Relaxed structures: Fm-3m NaBr(100) on I-42d CdGeAs2(110)

8 cells of NaBr(100) on 3 of CdGeAs2(110), with [01-1] along [1-10]; the film is strained by +1.4% and +1.2% in the plane and −0.3% along its normal. The learned potential PET-MAD placed the film on the substrate, for up to three pairs of terminations. DFT then relaxed up to 6 Å on each side of the interface, with the rest of the substrate held and the rest of the film rigid, and the same atoms of each slab alone.

The interface (66 As, 56 Br, 33 Cd, 33 Ge and 56 Na atoms), relaxed in r2SCAN+rVV10:
244
Lattice="5.0494 6.7489 0 -16.0553 6.7489 0 0 0 56" pbc="T T F"
As -11.475 6.119 6.859
As -4.44 6.119 6.859
As 2.595 6.119 6.859
As -0.196 2.528 7.279
As -9.217 9.277 7.279
As -2.182 9.277 7.279
Cd -4.831 3.675 7.733
Cd 2.204 3.675 7.733
Cd -6.816 10.424 7.733
Ge -9.505 6.911 7.786
Ge -2.47 6.911 7.786
Ge 4.565 6.911 7.786
As -7.935 5.865 9.282
As -0.9 5.865 9.282
Cd -12.451 6.717 9.302
Cd -5.416 6.717 9.302
Cd 1.619 6.717 9.302
As -9.921 12.614 9.282
Ge -8.061 3.418 9.391
Ge -1.026 3.418 9.391
Ge -10.046 10.167 9.391
As -3.326 2.598 9.579
As -12.347 9.347 9.579
As -5.312 9.347 9.579
As 0.17 2.644 11.403
As -8.85 9.393 11.403
As -1.815 9.393 11.403
Cd 0.008 0.012 11.54
Ge -4.537 3.364 11.539
Ge 2.498 3.364 11.539
Cd -9.013 6.761 11.54
Cd -1.978 6.761 11.54
Ge -6.522 10.113 11.539
As -11.481 5.811 11.621
As -4.446 5.811 11.621
As 2.589 5.811 11.621
As -3.455 2.434 13.511
As -12.476 9.183 13.511
As -5.441 9.183 13.511
Cd -8.028 3.374 13.631
Cd -0.993 3.374 13.631
Ge -12.538 6.749 13.631
Ge -5.503 6.749 13.631
Ge 1.532 6.749 13.631
Cd -10.013 10.123 13.631
As -7.821 6.002 13.752
As -0.786 6.002 13.752
As -9.806 12.751 13.752
As -11.338 6.002 15.618
As -4.303 6.002 15.618
As 2.732 6.002 15.618
Ge 0 0 15.739
Cd -4.51 3.374 15.739
Cd 2.525 3.374 15.739
Ge -9.02 6.749 15.739
Ge -1.985 6.749 15.739
Cd -6.496 10.123 15.739
As 0.062 2.434 15.859
As -8.958 9.183 15.859
As -1.923 9.183 15.859
As -7.965 5.809 17.725
As -0.93 5.809 17.725
As -9.951 12.557 17.725
Ge -8.028 3.374 17.846
Ge -0.993 3.374 17.846
Cd -12.538 6.749 17.846
Cd -5.503 6.749 17.846
Cd 1.532 6.749 17.846
Ge -10.013 10.123 17.846
As -3.31 2.628 17.966
As -12.331 9.377 17.966
As -5.296 9.377 17.966
As 0.207 2.628 19.832
As -8.813 9.376 19.832
As -1.778 9.376 19.832
Cd 0 0 19.953
Ge -4.51 3.374 19.953
Ge 2.525 3.374 19.953
Cd -9.02 6.749 19.953
Cd -1.985 6.749 19.953
Ge -6.496 10.123 19.953
As -11.483 5.809 20.074
As -4.448 5.809 20.074
As 2.587 5.809 20.074
As -3.455 2.434 21.939
As -12.476 9.183 21.939
As -5.441 9.183 21.939
Cd -8.028 3.374 22.06
Cd -0.993 3.374 22.06
Ge -12.538 6.749 22.06
Ge -5.503 6.749 22.06
Ge 1.532 6.749 22.06
Cd -10.013 10.123 22.06
As -7.821 6.002 22.181
As -0.786 6.002 22.181
As -9.806 12.751 22.181
As -11.312 5.982 24.029
As -4.297 6 24.056
As 2.733 6 24.051
Ge -0.001 0.013 24.16
Cd -4.533 3.363 24.153
Cd 2.486 3.364 24.153
Ge -9.002 6.762 24.165
Ge -1.975 6.751 24.161
Cd -6.515 10.099 24.16
As 0.022 2.449 24.301
As -8.977 9.195 24.282
As -1.948 9.19 24.29
As -0.908 5.818 26.145
As -9.961 12.581 26.142
As -7.968 5.832 26.166
Cd -12.529 6.68 26.242
Ge -8.067 3.394 26.28
Ge -1.018 3.375 26.324
Cd -5.467 6.663 26.335
Cd 1.584 6.678 26.331
Ge -10.04 10.151 26.267
As -3.344 2.585 26.418
As -12.337 9.322 26.386
As -5.329 9.324 26.426
Ge 2.31 3.747 27.916
Ge -4.801 3.798 27.885
Ge -6.757 10.519 27.947
Cd -2.351 7.001 27.984
Cd -9.347 6.947 28.13
Cd -0.236 0.116 28.213
As 0.127 2.782 28.392
As -8.951 9.573 28.363
As -1.945 9.614 28.408
As -11.706 5.968 28.636
As 2.419 5.92 28.714
As -4.604 5.933 28.768
Br -10.2 12.824 31.113
Br -9.085 6.764 31.288
Br -12.652 9.33 31.274
Na -9.683 9.817 31.336
Br -2.51 1.79 31.442
Br -6.635 10.05 31.428
Na 0.398 2.294 31.483
Na -8.725 3.808 31.458
Na -12.26 6.354 31.475
Na -6.151 7.104 31.482
Na -2.933 4.695 31.561
Br -0.055 5.178 31.595
Na 2.898 5.543 31.578
Br -3.248 7.664 31.564
Na -0.332 8.058 31.631
Br -5.831 4.176 31.709
Na -9.215 6.796 34.339
Na -12.631 9.327 34.317
Br -9.686 9.769 34.305
Na -10.114 12.716 34.348
Na -2.488 1.758 34.386
Br 0.491 2.137 34.398
Br -8.843 3.866 34.426
Na 0.017 5.114 34.447
Br 3.022 5.524 34.427
Br -12.205 6.371 34.353
Br -6.293 7.216 34.432
Na -3.327 7.648 34.443
Na -6.705 10.137 34.367
Na -5.868 4.254 34.503
Br -2.914 4.689 34.481
Br -0.367 8.05 34.508
Br -2.48 1.735 37.352
Na 0.473 2.156 37.352
Na -8.817 3.844 37.352
Br -5.863 4.265 37.352
Na -2.909 4.687 37.352
Br 0.044 5.109 37.352
Na 2.998 5.531 37.352
Na -12.199 6.375 37.352
Br -9.246 6.796 37.352
Na -6.292 7.218 37.352
Br -3.338 7.64 37.352
Na -0.385 8.062 37.352
Br -12.628 9.327 37.352
Na -9.675 9.749 37.352
Br -6.721 10.171 37.352
Br -10.104 12.702 37.352
Na -2.48 1.735 40.288
Br 0.473 2.156 40.288
Br -8.817 3.844 40.288
Na -5.863 4.265 40.288
Br -2.909 4.687 40.288
Na 0.044 5.109 40.288
Br 2.998 5.531 40.288
Br -12.199 6.375 40.288
Na -9.246 6.796 40.288
Br -6.292 7.218 40.288
Na -3.338 7.64 40.288
Br -0.385 8.062 40.288
Na -12.628 9.327 40.288
Br -9.675 9.749 40.288
Na -6.721 10.171 40.288
Na -10.104 12.702 40.288
Br -2.48 1.735 43.225
Na 0.473 2.156 43.225
Na -8.817 3.844 43.225
Br -5.863 4.265 43.225
Na -2.909 4.687 43.225
Br 0.044 5.109 43.225
Na 2.998 5.531 43.225
Na -12.199 6.375 43.225
Br -9.246 6.796 43.225
Na -6.292 7.218 43.225
Br -3.338 7.64 43.225
Na -0.385 8.062 43.225
Br -12.628 9.327 43.225
Na -9.675 9.749 43.225
Br -6.721 10.171 43.225
Br -10.104 12.702 43.225
Br 0.474 2.156 46.147
Br -8.816 3.843 46.147
Br -2.909 4.687 46.147
Br 2.999 5.53 46.147
Br -12.199 6.374 46.147
Br -6.292 7.218 46.147
Br -0.384 8.061 46.147
Br -9.674 9.749 46.147
Na -2.469 1.741 46.182
Na -5.852 4.272 46.182
Na 0.056 5.115 46.182
Na -9.234 6.802 46.182
Na -3.327 7.646 46.182
Na -12.617 9.333 46.182
Na -6.71 10.177 46.182
Na -10.092 12.708 46.182
Na 0.476 2.157 49.034
Na -8.814 3.844 49.034
Na -2.906 4.688 49.034
Na 3.001 5.531 49.034
Na -12.196 6.375 49.034
Na -6.289 7.218 49.034
Na -0.382 8.062 49.034
Na -9.672 9.749 49.034
Br -2.479 1.733 49.157
Br -5.862 4.263 49.157
Br 0.046 5.107 49.157
Br -9.244 6.794 49.157
Br -3.337 7.638 49.157
Br -12.627 9.325 49.157
Br -6.72 10.169 49.157
Br -10.102 12.7 49.157

The strained slab of Fm-3m NaBr(100) alone (56 Br and 56 Na atoms), relaxed in r2SCAN+rVV10:
112
Lattice="5.0494 6.7489 0 -16.0553 6.7489 0 0 0 32" pbc="T T F"
Br -2.482 1.722 7.134
Br -5.865 4.247 7.141
Br 0.041 5.101 7.137
Br -9.25 6.785 7.133
Br -3.343 7.629 7.134
Br -12.634 9.314 7.135
Br -6.725 10.16 7.136
Br -10.108 12.687 7.137
Na 0.471 2.139 7.26
Na -8.82 3.836 7.262
Na -2.911 4.68 7.261
Na 2.999 5.517 7.259
Na -12.202 6.363 7.26
Na -6.29 7.205 7.259
Na -0.386 8.058 7.261
Na -9.678 9.736 7.259
Na -2.487 1.725 10.096
Br 0.466 2.147 10.141
Br -8.826 3.833 10.141
Na -5.87 4.255 10.104
Br -2.918 4.676 10.14
Na 0.038 5.1 10.101
Br 2.99 5.523 10.139
Br -12.207 6.367 10.14
Na -9.249 6.789 10.1
Br -6.301 7.207 10.139
Na -3.346 7.63 10.102
Br -0.395 8.051 10.141
Na -12.638 9.317 10.1
Br -9.682 9.739 10.14
Na -6.728 10.164 10.101
Na -10.111 12.691 10.102
Br -2.491 1.723 13.061
Na 0.463 2.145 13.061
Na -8.828 3.832 13.061
Br -5.874 4.254 13.061
Na -2.92 4.676 13.061
Br 0.034 5.098 13.061
Na 2.987 5.519 13.061
Na -12.21 6.363 13.061
Br -9.257 6.785 13.061
Na -6.303 7.207 13.061
Br -3.349 7.628 13.061
Na -0.395 8.05 13.061
Br -12.639 9.316 13.061
Na -9.685 9.738 13.061
Br -6.732 10.159 13.061
Br -10.114 12.69 13.061
Na -2.491 1.723 15.998
Br 0.463 2.145 15.998
Br -8.828 3.832 15.998
Na -5.874 4.254 15.998
Br -2.92 4.676 15.998
Na 0.034 5.098 15.998
Br 2.987 5.519 15.998
Br -12.21 6.363 15.998
Na -9.257 6.785 15.998
Br -6.303 7.207 15.998
Na -3.349 7.628 15.998
Br -0.395 8.05 15.998
Na -12.639 9.316 15.998
Br -9.685 9.738 15.998
Na -6.732 10.159 15.998
Na -10.114 12.69 15.998
Br -2.491 1.723 18.934
Na 0.463 2.145 18.934
Na -8.828 3.832 18.934
Br -5.874 4.254 18.934
Na -2.92 4.676 18.934
Br 0.034 5.098 18.934
Na 2.987 5.519 18.934
Na -12.21 6.363 18.934
Br -9.257 6.785 18.934
Na -6.303 7.207 18.934
Br -3.349 7.628 18.934
Na -0.395 8.05 18.934
Br -12.639 9.316 18.934
Na -9.685 9.738 18.934
Br -6.732 10.159 18.934
Br -10.114 12.69 18.934
Na -2.48 1.729 21.892
Br 0.463 2.145 21.857
Br -8.827 3.832 21.857
Na -5.863 4.26 21.892
Br -2.92 4.675 21.857
Na 0.045 5.104 21.892
Br 2.988 5.519 21.857
Br -12.21 6.363 21.857
Na -9.245 6.791 21.892
Br -6.302 7.206 21.857
Na -3.338 7.635 21.892
Br -0.395 8.05 21.857
Na -12.628 9.322 21.892
Br -9.685 9.737 21.857
Na -6.721 10.165 21.892
Na -10.103 12.696 21.892
Na 0.465 2.145 24.743
Na -8.825 3.833 24.743
Na -2.917 4.676 24.743
Na 2.99 5.52 24.743
Na -12.207 6.363 24.743
Na -6.3 7.207 24.743
Na -0.393 8.051 24.743
Na -9.683 9.738 24.743
Br -2.49 1.721 24.867
Br -5.872 4.252 24.867
Br 0.035 5.096 24.867
Br -9.255 6.783 24.867
Br -3.348 7.626 24.867
Br -12.638 9.314 24.867
Br -6.73 10.157 24.867
Br -10.113 12.688 24.867
